Relaxed structures from a DFT study of the fcc Cu(111) / 12 N atoms per nm² / fcc Cu(111) junction

They can include metastable forms and reference structures, such as a clean host or a free molecule. Learned potentials proposed many of the starting structures, and made any amorphous part.

One of the parted halves (Cu48N3), relaxed in r2SCAN with the first 24 atoms held:
51
Lattice="8.7588 0 0 -4.3794 7.5854 0 0 0 33" pbc="T T F"
Cu 2.92 0 6.5
Cu 7.299 0 6.5
Cu 0.73 1.264 6.5
Cu 5.109 1.264 6.5
Cu -1.46 2.528 6.5
Cu 2.92 2.528 6.5
Cu 0.73 3.793 6.5
Cu 5.109 3.793 6.5
Cu -1.46 5.057 6.5
Cu 2.92 5.057 6.5
Cu -3.65 6.321 6.5
Cu 0.73 6.321 6.5
Cu 1.46 0 8.564
Cu 5.839 0 8.564
Cu -0.73 1.264 8.564
Cu 3.65 1.264 8.564
Cu 1.46 2.528 8.564
Cu 5.839 2.528 8.564
Cu -0.73 3.793 8.564
Cu 3.65 3.793 8.564
Cu -2.92 5.057 8.564
Cu 1.46 5.057 8.564
Cu -0.73 6.321 8.564
Cu 3.65 6.321 8.564
Cu -0.004 0.026 10.582
Cu 2.233 1.253 10.588
Cu 6.592 1.284 10.637
Cu -0.017 2.503 10.617
Cu 4.415 2.559 10.609
Cu 2.185 3.775 10.59
Cu 6.552 3.777 10.586
Cu -0.035 5.013 10.594
Cu 4.353 5.101 10.594
Cu 2.19 6.329 10.591
Cu 4.443 0.029 10.681
Cu -2.21 6.288 10.703
Cu 3.008 2.577 12.607
Cu 0.777 3.628 12.633
Cu 2.775 5.052 12.606
N 4.831 0.154 12.733
Cu 1.025 1.273 12.664
Cu 4.931 4.14 12.692
Cu 0.554 5.925 12.731
Cu 4.848 6.511 12.75
Cu -1.435 7.452 12.719
Cu -1.481 4.722 12.76
Cu 2.395 7.481 12.939
Cu 5.312 1.864 13.107
Cu -1.051 2.181 13.472
N 8.426 0.446 13.562
N 6.301 3.362 13.627

One of the parted halves (Cu68N5), relaxed in r2SCAN with the first 24 atoms held:
73
Lattice="8.7588 0 0 -4.3794 7.5854 0 0 0 33" pbc="T T F"
Cu 1.446 0.003 23.816
Cu 5.825 0.003 23.816
Cu 3.636 1.268 23.816
Cu 8.015 1.268 23.816
Cu 1.446 2.532 23.816
Cu 5.825 2.532 23.816
Cu -0.744 3.796 23.816
Cu 3.636 3.796 23.816
Cu 1.446 5.06 23.816
Cu 5.825 5.06 23.816
Cu -0.744 6.324 23.816
Cu 3.636 6.324 23.816
Cu 2.906 0.003 25.881
Cu 7.285 0.003 25.881
Cu 0.716 1.268 25.881
Cu 5.096 1.268 25.881
Cu 2.906 2.532 25.881
Cu 7.285 2.532 25.881
Cu 0.716 3.796 25.881
Cu 5.096 3.796 25.881
Cu -1.474 5.06 25.881
Cu 2.906 5.06 25.881
Cu 0.716 6.324 25.881
Cu 5.096 6.324 25.881
N 7.577 1.875 14.847
N 4.381 3.719 14.851
N -1.216 5.506 14.967
Cu 5.79 2.468 15.051
Cu -0.821 3.69 15.098
Cu 5.777 4.931 15.114
Cu 7.053 0.291 15.567
Cu 0.476 1.544 15.565
Cu 3.271 2.471 15.567
Cu 3.261 4.99 15.561
Cu 0.416 5.852 15.679
Cu -1.734 7.097 15.668
N 2.156 1.181 16.303
N 2.112 6.265 16.304
Cu 5.836 2.535 17.59
Cu 1.453 2.558 17.639
Cu -0.723 3.836 17.595
Cu -2.896 5.091 17.604
Cu 3.666 6.337 17.637
Cu 3.661 1.199 17.653
Cu 7.976 1.302 17.703
Cu 3.7 3.774 17.697
Cu 1.486 4.992 17.699
Cu -2.999 7.581 17.699
Cu 1.386 7.571 17.654
Cu 7.29 -0.001 19.714
Cu 0.72 1.262 19.729
Cu 5.106 1.265 19.658
Cu 2.918 2.523 19.711
Cu -1.466 2.564 19.69
Cu 0.724 3.792 19.682
Cu 5.135 3.808 19.689
Cu -1.452 5.076 19.655
Cu 2.918 5.05 19.727
Cu 0.711 6.326 19.703
Cu 5.105 6.321 19.682
Cu -1.451 7.573 19.702
Cu 6.559 1.276 21.75
Cu 4.381 2.534 21.75
Cu -0.011 5.059 21.747
Cu -2.197 6.321 21.746
Cu 4.377 0.011 21.761
Cu 2.183 1.266 21.766
Cu -0.008 2.532 21.762
Cu -2.195 3.801 21.761
Cu 2.177 3.789 21.774
Cu 4.373 5.06 21.762
Cu 2.182 6.323 21.766
Cu 4.37 7.58 21.774

One of the parted halves (Cu56N5), relaxed in r2SCAN with the first 24 atoms held:
61
Lattice="8.7588 0 0 -4.3794 7.5854 0 0 0 33" pbc="T T F"
Cu 2.92 0 6.5
Cu 7.299 0 6.5
Cu 0.73 1.264 6.5
Cu 5.109 1.264 6.5
Cu -1.46 2.528 6.5
Cu 2.92 2.528 6.5
Cu 0.73 3.793 6.5
Cu 5.109 3.793 6.5
Cu -1.46 5.057 6.5
Cu 2.92 5.057 6.5
Cu -3.65 6.321 6.5
Cu 0.73 6.321 6.5
Cu 1.46 0 8.564
Cu 5.839 0 8.564
Cu -0.73 1.264 8.564
Cu 3.65 1.264 8.564
Cu 1.46 2.528 8.564
Cu 5.839 2.528 8.564
Cu -0.73 3.793 8.564
Cu 3.65 3.793 8.564
Cu -2.92 5.057 8.564
Cu 1.46 5.057 8.564
Cu -0.73 6.321 8.564
Cu 3.65 6.321 8.564
Cu 0.02 0.022 10.623
Cu 4.367 0.013 10.636
Cu 6.573 1.29 10.638
Cu 4.384 2.514 10.615
Cu -2.162 3.781 10.632
Cu 2.19 3.779 10.609
Cu -0.003 5.047 10.614
Cu 4.386 5.062 10.571
Cu -2.157 6.33 10.635
Cu 2.202 6.324 10.571
Cu 2.19 1.25 10.673
Cu -0.002 2.515 10.671
Cu 5.099 3.769 12.58
Cu 2.923 5.04 12.612
Cu 0.73 6.29 12.583
Cu 5.092 6.329 12.592
Cu 2.95 7.562 12.592
Cu 5.107 1.29 12.699
Cu 2.924 2.528 12.677
Cu 0.746 3.786 12.677
Cu -1.42 5.058 12.695
Cu 0.748 1.277 12.789
Cu 2.914 0.032 12.888
Cu -1.412 2.531 12.888
N 4.986 5.062 14.128
N 1.902 6.841 14.131
Cu 6.235 3.836 14.731
Cu 0.217 7.308 14.736
Cu 6.851 0.875 14.758
Cu 3.67 3.969 14.788
Cu 1.615 5.152 14.785
Cu -2.653 6.361 14.762
Cu 2.465 1.77 15.031
Cu 0.315 3.012 15.032
N 2.891 0.056 15.08
N -1.383 2.526 15.072
N 2.022 3.486 15.455

One of the parted halves (Cu60N3), relaxed in r2SCAN with the first 24 atoms held:
63
Lattice="8.7588 0 0 -4.3794 7.5854 0 0 0 33" pbc="T T F"
Cu 1.446 0.003 23.816
Cu 5.825 0.003 23.816
Cu 3.636 1.268 23.816
Cu 8.015 1.268 23.816
Cu 1.446 2.532 23.816
Cu 5.825 2.532 23.816
Cu -0.744 3.796 23.816
Cu 3.636 3.796 23.816
Cu 1.446 5.06 23.816
Cu 5.825 5.06 23.816
Cu -0.744 6.324 23.816
Cu 3.636 6.324 23.816
Cu 2.906 0.003 25.881
Cu 7.285 0.003 25.881
Cu 0.716 1.268 25.881
Cu 5.096 1.268 25.881
Cu 2.906 2.532 25.881
Cu 7.285 2.532 25.881
Cu 0.716 3.796 25.881
Cu 5.096 3.796 25.881
Cu -1.474 5.06 25.881
Cu 2.906 5.06 25.881
Cu 0.716 6.324 25.881
Cu 5.096 6.324 25.881
N -0.517 2.531 16.805
N 4.642 2.98 16.818
N -1.93 5.87 16.805
Cu 6.363 2.372 17.038
Cu -0.848 4.326 17.039
Cu 5.443 4.687 17.054
Cu 8.213 0.921 17.646
Cu 3.857 1.461 17.62
Cu 1.183 2.621 17.617
Cu -0.522 6.653 17.645
Cu -2.858 7.301 17.617
Cu 3.259 3.812 17.651
Cu 5.981 0.049 17.768
Cu 1.352 5.164 17.771
Cu 3.615 6.179 17.771
Cu -1.452 2.521 19.61
Cu 5.1 3.794 19.613
Cu -1.451 5.069 19.608
Cu 2.944 0.047 19.698
Cu 0.761 1.222 19.695
Cu 5.135 1.297 19.726
Cu 2.868 2.526 19.699
Cu 0.694 3.8 19.725
Cu 5.125 6.284 19.726
Cu 2.878 5.028 19.782
Cu 0.727 6.377 19.779
Cu 2.969 7.567 19.778
Cu -0.012 2.519 21.738
Cu 4.369 2.544 21.742
Cu 6.566 3.795 21.682
Cu -2.182 6.321 21.742
Cu 4.372 0.022 21.785
Cu 2.185 1.266 21.76
Cu 6.573 1.277 21.754
Cu 2.169 3.783 21.786
Cu 4.379 5.048 21.758
Cu -0.018 5.06 21.752
Cu 2.185 6.325 21.798
Cu -4.365 7.581 21.784

One of the parted halves (Cu58N4), relaxed in r2SCAN with the first 24 atoms held:
62
Lattice="8.7588 0 0 -4.3794 7.5854 0 0 0 33" pbc="T T F"
Cu 2.92 0 6.5
Cu 7.299 0 6.5
Cu 0.73 1.264 6.5
Cu 5.109 1.264 6.5
Cu -1.46 2.528 6.5
Cu 2.92 2.528 6.5
Cu 0.73 3.793 6.5
Cu 5.109 3.793 6.5
Cu -1.46 5.057 6.5
Cu 2.92 5.057 6.5
Cu -3.65 6.321 6.5
Cu 0.73 6.321 6.5
Cu 1.46 0 8.564
Cu 5.839 0 8.564
Cu -0.73 1.264 8.564
Cu 3.65 1.264 8.564
Cu 1.46 2.528 8.564
Cu 5.839 2.528 8.564
Cu -0.73 3.793 8.564
Cu 3.65 3.793 8.564
Cu -2.92 5.057 8.564
Cu 1.46 5.057 8.564
Cu -0.73 6.321 8.564
Cu 3.65 6.321 8.564
Cu 0.003 0.004 10.602
Cu 6.562 1.264 10.615
Cu 0.008 2.523 10.594
Cu -2.191 3.798 10.633
Cu 2.222 3.77 10.588
Cu 4.412 5.042 10.604
Cu -0.007 5.083 10.606
Cu -2.17 6.332 10.634
Cu 2.194 6.318 10.607
Cu 2.223 1.259 10.663
Cu 4.381 2.539 10.674
Cu 0.004 7.581 10.671
Cu 0.76 3.84 12.523
Cu 0.725 1.258 12.644
Cu -1.425 2.518 12.642
Cu 2.986 5.039 12.567
Cu 5.09 6.336 12.616
Cu 7.319 0.038 12.656
Cu 5.119 1.273 12.675
Cu -1.486 5.027 12.714
Cu 0.8 6.333 12.726
Cu 2.919 2.493 12.828
Cu 5.128 3.8 12.798
Cu -1.452 7.525 12.787
Cu 0.239 2.824 14.561
N 1.544 5.875 14.629
Cu 2.178 4.15 14.747
Cu 3.47 6.239 14.731
N 2.749 2.429 14.795
Cu -2.017 3.55 14.83
Cu -0.25 5.273 14.752
Cu -2.62 5.92 14.775
Cu 5.757 0.126 14.856
Cu 1.728 0.917 14.922
Cu 4.559 2.298 14.926
Cu 7.933 0.957 15.446
N 6.268 1.845 15.44
N -3.836 7.197 15.396

One of the parted halves (Cu58N4), relaxed in r2SCAN with the first 24 atoms held:
62
Lattice="8.7588 0 0 -4.3794 7.5854 0 0 0 33" pbc="T T F"
Cu 1.446 0.003 23.816
Cu 5.825 0.003 23.816
Cu 3.636 1.268 23.816
Cu 8.015 1.268 23.816
Cu 1.446 2.532 23.816
Cu 5.825 2.532 23.816
Cu -0.744 3.796 23.816
Cu 3.636 3.796 23.816
Cu 1.446 5.06 23.816
Cu 5.825 5.06 23.816
Cu -0.744 6.324 23.816
Cu 3.636 6.324 23.816
Cu 2.906 0.003 25.881
Cu 7.285 0.003 25.881
Cu 0.716 1.268 25.881
Cu 5.096 1.268 25.881
Cu 2.906 2.532 25.881
Cu 7.285 2.532 25.881
Cu 0.716 3.796 25.881
Cu 5.096 3.796 25.881
Cu -1.474 5.06 25.881
Cu 2.906 5.06 25.881
Cu 0.716 6.324 25.881
Cu 5.096 6.324 25.881
N 2.845 6.344 16.935
Cu 1.244 7.348 16.927
N 3.773 0.271 16.983
Cu 4.09 5.087 17.448
Cu 8.461 0.023 17.548
Cu 4.314 1.953 17.452
Cu 1.608 5.051 17.517
Cu 2.06 0.692 17.604
Cu 0.312 2.415 17.635
N 5.117 3.591 17.579
Cu -1.867 3.959 17.625
Cu -0.709 6.127 17.66
Cu 6.706 1.617 17.818
N -0.059 4.271 17.778
Cu 5.09 3.762 19.548
Cu 2.873 2.492 19.592
Cu -3.643 6.329 19.582
Cu 7.284 0.013 19.737
Cu 0.727 1.215 19.668
Cu 5.116 1.247 19.736
Cu 0.72 3.851 19.659
Cu 2.933 5.059 19.702
Cu 0.764 6.349 19.726
Cu -1.497 5.092 19.812
Cu -1.429 7.564 19.763
Cu -1.422 2.566 19.856
Cu 2.189 1.278 21.746
Cu 4.36 2.548 21.718
Cu 2.186 3.787 21.709
Cu 4.39 5.057 21.706
Cu -4.373 7.581 21.75
Cu 6.563 1.261 21.785
Cu 0.027 2.53 21.778
Cu 6.535 3.801 21.79
Cu -0.003 5.053 21.777
Cu -2.217 6.333 21.775
Cu 2.195 6.308 21.765
Cu 0.003 7.584 21.78

One of the parted halves (Cu58N5), relaxed in r2SCAN with the first 24 atoms held:
63
Lattice="8.7588 0 0 -4.3794 7.5854 0 0 0 33" pbc="T T F"
Cu 2.92 0 6.5
Cu 7.299 0 6.5
Cu 0.73 1.264 6.5
Cu 5.109 1.264 6.5
Cu -1.46 2.528 6.5
Cu 2.92 2.528 6.5
Cu 0.73 3.793 6.5
Cu 5.109 3.793 6.5
Cu -1.46 5.057 6.5
Cu 2.92 5.057 6.5
Cu -3.65 6.321 6.5
Cu 0.73 6.321 6.5
Cu 1.46 0 8.564
Cu 5.839 0 8.564
Cu -0.73 1.264 8.564
Cu 3.65 1.264 8.564
Cu 1.46 2.528 8.564
Cu 5.839 2.528 8.564
Cu -0.73 3.793 8.564
Cu 3.65 3.793 8.564
Cu -2.92 5.057 8.564
Cu 1.46 5.057 8.564
Cu -0.73 6.321 8.564
Cu 3.65 6.321 8.564
Cu 6.571 1.281 10.6
Cu 0.008 2.529 10.61
Cu 4.388 2.528 10.61
Cu 2.191 3.776 10.6
Cu 0.007 5.075 10.643
Cu 4.394 5.059 10.595
Cu -2.172 6.321 10.626
Cu 2.196 6.321 10.647
Cu -4.365 7.584 10.595
Cu 0.007 7.568 10.643
Cu 2.199 1.265 10.654
Cu -2.18 3.793 10.653
Cu 7.319 0.014 12.617
Cu 5.103 1.237 12.636
Cu 0.724 3.821 12.636
Cu 2.94 5.043 12.617
Cu -3.624 6.321 12.632
Cu 0.775 1.297 12.675
Cu 2.9 2.502 12.702
Cu 7.279 2.555 12.702
Cu 5.155 3.761 12.673
Cu -1.445 5.066 12.722
Cu -1.446 7.577 12.723
Cu 0.77 6.322 12.81
N -0.684 1.296 14.087
N 3.698 3.759 14.086
Cu 2.853 6.321 14.674
Cu 0.504 0.024 14.81
Cu 6.378 0.951 14.828
Cu 4.209 2.144 14.826
Cu -0.167 2.909 14.826
Cu 2.002 4.103 14.829
Cu 4.884 5.031 14.81
Cu -1.399 5.069 15.257
Cu -1.399 7.571 15.258
N -2.777 6.32 15.51
Cu 0.668 6.32 15.547
N 4.744 0.581 15.599
N 0.367 4.473 15.599

One of the parted halves (Cu58N3), relaxed in r2SCAN with the first 24 atoms held:
61
Lattice="8.7588 0 0 -4.3794 7.5854 0 0 0 33" pbc="T T F"
Cu 1.446 0.003 23.816
Cu 5.825 0.003 23.816
Cu 3.636 1.268 23.816
Cu 8.015 1.268 23.816
Cu 1.446 2.532 23.816
Cu 5.825 2.532 23.816
Cu -0.744 3.796 23.816
Cu 3.636 3.796 23.816
Cu 1.446 5.06 23.816
Cu 5.825 5.06 23.816
Cu -0.744 6.324 23.816
Cu 3.636 6.324 23.816
Cu 2.906 0.003 25.881
Cu 7.285 0.003 25.881
Cu 0.716 1.268 25.881
Cu 5.096 1.268 25.881
Cu 2.906 2.532 25.881
Cu 7.285 2.532 25.881
Cu 0.716 3.796 25.881
Cu 5.096 3.796 25.881
Cu -1.474 5.06 25.881
Cu 2.906 5.06 25.881
Cu 0.716 6.324 25.881
Cu 5.096 6.324 25.881
N 2.903 4.046 17.067
N 5.274 1.28 17.509
Cu 7.086 1.455 17.545
Cu 4.075 2.66 17.451
Cu 1.493 2.937 17.49
Cu 4.354 5.133 17.61
Cu 0.07 7.214 17.583
Cu -4.067 7.485 17.605
N 0.132 1.732 17.701
Cu 6.348 3.724 17.703
Cu -0.234 4.749 17.705
Cu 1.967 5.585 17.656
Cu -2.155 6.133 17.693
Cu 5.132 1.266 19.513
Cu 0.719 1.326 19.595
Cu 2.913 7.525 19.623
Cu 2.911 0.013 19.658
Cu 2.924 2.525 19.713
Cu -1.439 2.579 19.728
Cu -3.631 6.319 19.706
Cu 0.726 6.288 19.719
Cu 0.783 3.827 19.764
Cu 5.081 3.789 19.756
Cu -1.47 5.045 19.767
Cu 2.958 5.057 19.811
Cu 4.373 0.024 21.72
Cu 8.746 0.018 21.722
Cu 2.164 1.264 21.722
Cu 6.553 1.258 21.709
Cu 4.379 2.507 21.742
Cu 0.001 2.524 21.761
Cu 2.202 3.784 21.795
Cu 6.569 3.786 21.781
Cu 0.003 5.064 21.788
Cu 4.398 5.069 21.796
Cu -2.186 6.343 21.769
Cu 2.185 6.342 21.766

One of the parted halves (Cu58N3), relaxed in r2SCAN with the first 24 atoms held:
61
Lattice="8.7588 0 0 -4.3794 7.5854 0 0 0 33" pbc="T T F"
Cu 2.92 0 6.5
Cu 7.299 0 6.5
Cu 0.73 1.264 6.5
Cu 5.109 1.264 6.5
Cu -1.46 2.528 6.5
Cu 2.92 2.528 6.5
Cu 0.73 3.793 6.5
Cu 5.109 3.793 6.5
Cu -1.46 5.057 6.5
Cu 2.92 5.057 6.5
Cu -3.65 6.321 6.5
Cu 0.73 6.321 6.5
Cu 1.46 0 8.564
Cu 5.839 0 8.564
Cu -0.73 1.264 8.564
Cu 3.65 1.264 8.564
Cu 1.46 2.528 8.564
Cu 5.839 2.528 8.564
Cu -0.73 3.793 8.564
Cu 3.65 3.793 8.564
Cu -2.92 5.057 8.564
Cu 1.46 5.057 8.564
Cu -0.73 6.321 8.564
Cu 3.65 6.321 8.564
Cu 4.376 0.014 10.628
Cu 6.581 1.26 10.613
Cu 0.011 2.523 10.601
Cu 2.225 3.778 10.592
Cu -0.013 5.067 10.592
Cu 4.413 5.051 10.629
Cu 2.201 6.318 10.598
Cu -4.369 7.581 10.614
Cu 2.211 1.256 10.655
Cu 4.389 2.541 10.657
Cu -2.189 3.796 10.656
Cu -2.165 6.327 10.657
Cu 0.784 3.849 12.538
Cu 2.955 5.059 12.611
Cu 0.747 6.333 12.606
Cu 0.717 1.27 12.655
Cu 5.156 1.253 12.65
Cu -1.414 2.501 12.654
Cu -3.648 6.336 12.655
Cu 2.928 7.563 12.653
Cu 2.914 2.49 12.756
Cu 5.089 3.807 12.796
Cu -1.458 5.014 12.756
Cu -1.402 7.556 12.798
Cu 0.258 2.936 14.604
Cu 2.435 3.869 14.739
Cu -0.021 5.288 14.735
Cu 1.948 1.18 14.784
Cu 4.324 2.19 14.752
Cu 6.649 3.522 14.784
Cu -2.419 6.081 14.755
Cu 3.615 6.148 14.828
Cu 1.354 7.451 14.817
Cu 7.885 0.976 14.982
N 6.113 1.719 15.117
N 1.805 5.616 15.094
N -3.722 7.397 15.114

One of the parted halves (Cu58N5), relaxed in r2SCAN with the first 24 atoms held:
63
Lattice="8.7588 0 0 -4.3794 7.5854 0 0 0 33" pbc="T T F"
Cu 1.446 0.003 23.816
Cu 5.825 0.003 23.816
Cu 3.636 1.268 23.816
Cu 8.015 1.268 23.816
Cu 1.446 2.532 23.816
Cu 5.825 2.532 23.816
Cu -0.744 3.796 23.816
Cu 3.636 3.796 23.816
Cu 1.446 5.06 23.816
Cu 5.825 5.06 23.816
Cu -0.744 6.324 23.816
Cu 3.636 6.324 23.816
Cu 2.906 0.003 25.881
Cu 7.285 0.003 25.881
Cu 0.716 1.268 25.881
Cu 5.096 1.268 25.881
Cu 2.906 2.532 25.881
Cu 7.285 2.532 25.881
Cu 0.716 3.796 25.881
Cu 5.096 3.796 25.881
Cu -1.474 5.06 25.881
Cu 2.906 5.06 25.881
Cu 0.716 6.324 25.881
Cu 5.096 6.324 25.881
Cu 1.233 7.208 16.517
N 3.852 0.23 16.632
N 2.639 5.984 16.618
Cu 2.211 0.652 17.309
Cu 4.366 1.826 17.324
Cu 3.832 4.774 17.291
Cu 3.761 7.224 17.323
Cu 1.399 4.998 17.572
Cu -0.753 6.243 17.583
N 0.503 0.985 17.705
Cu 0.083 2.721 17.7
N 4.982 3.47 17.692
Cu -2.062 3.969 17.692
Cu 6.677 1.463 17.761
N -0.329 4.486 18.137
Cu 0.73 1.226 19.636
Cu 2.911 2.513 19.619
Cu 5.076 3.771 19.627
Cu 5.101 6.307 19.622
Cu 2.929 0.01 19.68
Cu 5.106 1.252 19.723
Cu 2.925 5.07 19.67
Cu 0.765 6.38 19.721
Cu 2.912 7.576 19.722
Cu -1.457 2.534 19.836
Cu 0.768 3.832 19.789
Cu -1.447 5.108 19.79
Cu 0.006 -0.001 21.745
Cu 2.186 1.28 21.724
Cu 4.368 2.538 21.742
Cu 2.208 3.789 21.746
Cu 4.387 5.065 21.72
Cu -2.21 6.338 21.748
Cu 4.361 0 21.761
Cu 6.561 1.257 21.779
Cu 0.018 2.519 21.786
Cu 6.542 3.805 21.784
Cu -0.003 5.061 21.804
Cu 2.193 6.309 21.759
